Relaxed surfaces of LiNi5Sn3 (P6322)

Miller indices refer to the conventional cell with roughly a = 7.4 Å, c = 5.3 Å. A slab's termination, or an adsorbate's site, needn't be the most stable one. Unless it was free, the lattice is the bulk crystal's, which may come from another functional.

A (10-10) slab (4 Li, 20 Ni and 12 Sn atoms, net moment 0.5 μB), relaxed in r2SCAN:
36
Lattice="5.2517 0 0 0 7.4255 0 0 0 25.0218" pbc="T T F"
Li 3.939 0 6.843
Sn 2.113 2.375 6.89
Sn 0.513 5.051 6.89
Ni 4.731 2.777 7.418
Ni 3.147 4.649 7.418
Ni 1.313 0 7.472
Ni 2.69 1.422 9.182
Ni 5.187 6.004 9.182
Sn 5.245 1.176 9.272
Ni 1.313 3.713 9.284
Sn 2.633 6.249 9.272
Ni 3.939 3.713 9.534
Li 1.313 0 11.439
Ni 3.939 0 11.445
Ni 0.011 2.454 11.411
Sn 2.606 2.47 11.441
Sn 0.02 4.955 11.441
Ni 2.615 4.972 11.411
Sn 5.232 1.242 13.581
Ni 2.637 1.259 13.611
Ni 1.313 3.713 13.576
Li 3.939 3.713 13.583
Sn 2.645 6.183 13.581
Ni 5.24 6.167 13.611
Ni 1.313 0 15.488
Ni 3.939 0 15.738
Ni 0.065 2.291 15.84
Sn 2.619 2.536 15.75
Sn 0.007 4.889 15.75
Ni 2.561 5.134 15.84
Ni 2.105 0.936 17.604
Ni 3.939 3.713 17.55
Ni 0.521 6.489 17.604
Sn 4.739 1.338 18.132
Sn 3.139 6.088 18.132
Li 1.313 3.713 18.178

A (0001) slab (4 Li, 20 Ni and 12 Sn atoms, net moment 1.7 μB), relaxed in r2SCAN with the first 15 atoms held:
36
Lattice="7.4255 0 0 -3.7127 6.4307 0 0 0 24.7833" pbc="T T F"
Ni 2.438 0 11.079
Sn 4.936 0 11.079
Ni -1.219 2.111 11.079
Sn 1.245 2.156 11.079
Sn -2.468 4.275 11.079
Ni 2.494 4.319 11.079
Ni 0 0 12.392
Li 3.713 2.144 12.392
Ni 0 4.287 12.392
Sn 2.489 0 13.705
Ni 4.988 0 13.705
Ni 1.219 2.111 13.705
Sn -1.245 2.156 13.705
Ni -2.494 4.319 13.705
Sn 2.468 4.275 13.705
Ni 0 0 7.675
Sn 2.671 0.062 8.252
Sn 6.037 2.282 8.252
Sn 2.431 4.087 8.252
Ni 1.111 1.977 8.611
Ni -2.556 4.48 8.611
Ni 1.445 6.404 8.611
Ni 3.713 2.144 9.714
Li 0 4.287 9.655
Ni 0 0 9.927
Li 0 4.287 14.865
Ni 3.713 2.144 15.006
Ni 0 0 15.077
Ni 2.618 0.073 16.207
Ni 6.053 2.231 16.207
Ni 2.467 4.127 16.207
Sn 1.104 2.034 16.475
Sn -2.503 4.457 16.475
Sn 1.399 6.37 16.475
Ni 0 4.287 17.094
Li 3.713 2.144 17.674

A (11-22) slab (10 Li, 50 Ni and 30 Sn atoms, net moment 4.3 μB), relaxed in r2SCAN with the first 24 atoms held:
90
Lattice="9.0949 0 0 0 12.8613 0 0 0 23.5915" pbc="T T F"
Sn 1.017 4.275 10.005
Ni 5.59 6.431 9.988
Sn 1.017 8.586 10.005
Sn 3.533 2.156 11.442
Ni 8.101 4.319 11.428
Sn 3.55 6.431 11.43
Ni 8.101 8.542 11.428
Sn 3.533 10.706 11.442
Ni 8.055 0 11.46
Ni 5.307 0 11.796
Li 0.759 2.144 11.796
Li 5.307 4.287 11.796
Ni 0.759 6.431 11.796
Ni 5.307 8.574 11.796
Ni 0.759 10.718 11.796
Ni 2.558 0 12.132
Sn 7.081 2.156 12.149
Sn 7.081 10.706 12.149
Ni 2.513 4.319 12.164
Sn 7.064 6.431 12.161
Ni 2.513 8.542 12.164
Sn 0.501 4.275 13.586
Ni 5.024 6.431 13.604
Sn 0.501 8.586 13.586
Sn 3.666 1.988 6.897
Sn 3.639 10.56 7.113
Sn 0.443 10.7 7.128
Sn 0.513 2.105 7.23
Li 6.678 2.064 7.187
Li 2.154 4.467 7.192
Sn 0.167 6.731 7.234
Ni 5.387 8.746 7.298
Ni 7.842 8.812 7.277
Ni 4.675 4.172 7.647
Sn 4.058 6.6 7.597
Ni 1.992 8.573 7.63
Ni 4.706 12.723 7.693
Ni 2.101 12.82 7.655
Ni 6.704 6.604 7.795
Ni 6.746 10.93 7.756
Ni 8.697 4.384 7.919
Ni 8.548 12.824 7.998
Ni 1.995 6.43 9.123
Ni 2.291 2.184 9.161
Ni 4.863 2.196 9.228
Sn 6.595 4.189 9.242
Ni 2.139 10.755 9.234
Sn 6.48 0.189 9.414
Sn 6.57 8.713 9.449
Ni 4.965 10.846 9.356
Li 3.761 8.594 9.542
Ni 8.376 2.181 9.65
Ni 8.299 6.372 9.739
Li 8.37 10.8 9.685
Ni 3.618 0.034 9.794
Ni 3.635 4.393 9.76
Sn 1.018 0.073 10.011
Sn 0.501 0.073 13.581
Ni 6.995 0.034 13.797
Ni 6.979 4.393 13.832
Ni 2.238 2.181 13.942
Ni 2.314 6.372 13.852
Li 2.244 10.8 13.907
Li 6.852 8.594 14.049
Sn 4.043 8.713 14.143
Sn 4.133 0.189 14.177
Ni 5.649 10.846 14.236
Sn 4.019 4.189 14.349
Ni 5.75 2.196 14.364
Ni 8.322 2.184 14.431
Ni 8.474 10.755 14.357
Ni 8.619 6.43 14.469
Ni 2.065 12.824 15.593
Ni 1.917 4.384 15.673
Ni 3.909 6.604 15.796
Ni 3.868 10.93 15.835
Ni 5.939 4.172 15.944
Ni 5.908 12.723 15.899
Ni 8.513 12.82 15.936
Sn 6.556 6.6 15.995
Ni 8.622 8.573 15.962
Ni 5.226 8.746 16.293
Ni 2.772 8.812 16.315
Sn 1.005 2.105 16.361
Li 3.936 2.064 16.404
Li 8.459 4.467 16.4
Sn 1.352 6.731 16.358
Sn 6.975 10.56 16.479
Sn 1.076 10.7 16.464
Sn 6.947 1.988 16.694

A (10-11) slab (6 Li, 30 Ni and 18 Sn atoms, net moment 2.6 μB), relaxed in r2SCAN with the first 21 atoms held:
54
Lattice="7.4255 0 0 3.7127 8.3026 0 0 0 26.1438" pbc="T T F"
Ni 2.438 4.983 10.869
Sn 4.936 4.983 10.869
Li 3.713 2.492 11.208
Sn 2.468 0.011 11.539
Ni 8.644 8.279 11.567
Ni 7.425 5.813 11.886
Ni 6.207 3.348 12.204
Sn 8.67 3.313 12.232
Ni 7.425 0.832 12.563
Ni 4.988 6.644 12.902
Sn 9.915 6.644 12.902
Ni 3.713 4.153 13.241
Ni 2.494 1.637 13.601
Sn 4.957 1.672 13.573
Ni 7.425 7.474 13.919
Ni 8.644 5.008 14.238
Sn 6.181 4.974 14.266
Li 7.425 2.493 14.597
Sn 1.224 0.002 14.936
Ni 6.151 0.002 14.936
Li 3.713 5.814 15.275
Li 7.752 7.77 7.025
Sn 5.922 4.504 7.69
Ni 5.032 2.215 8.017
Sn 1.313 0.001 8.056
Ni 7.53 2.436 8.132
Ni 8.42 4.806 8.051
Ni 6.287 0.216 8.25
Sn 2.76 3.163 8.51
Ni 3.714 5.754 8.688
Ni 3.609 0.681 9.271
Ni 6.268 6.452 9.279
Sn 8.749 6.756 9.478
Ni 7.371 4.085 10.046
Ni 1.322 1.765 10.148
Sn 6.172 1.724 10.249
Li 3.767 7.516 10.514
Sn 2.666 3.329 15.533
Ni 3.628 0.79 15.866
Sn 8.588 6.618 16.287
Ni 6.04 6.496 16.401
Ni 5.011 4.174 16.521
Ni 7.557 4.225 16.51
Ni 1.13 1.756 16.823
Sn 6.041 1.824 16.929
Ni 3.61 7.651 17.18
Ni 2.676 5 17.467
Ni 3.578 2.504 17.776
Ni 4.773 0.052 18.011
Sn 2.322 0.154 18.287
Ni 6.292 3.783 18.521
Sn 4.709 5.727 18.635
Sn 8.762 3.371 18.821
Li 7.62 5.985 18.935
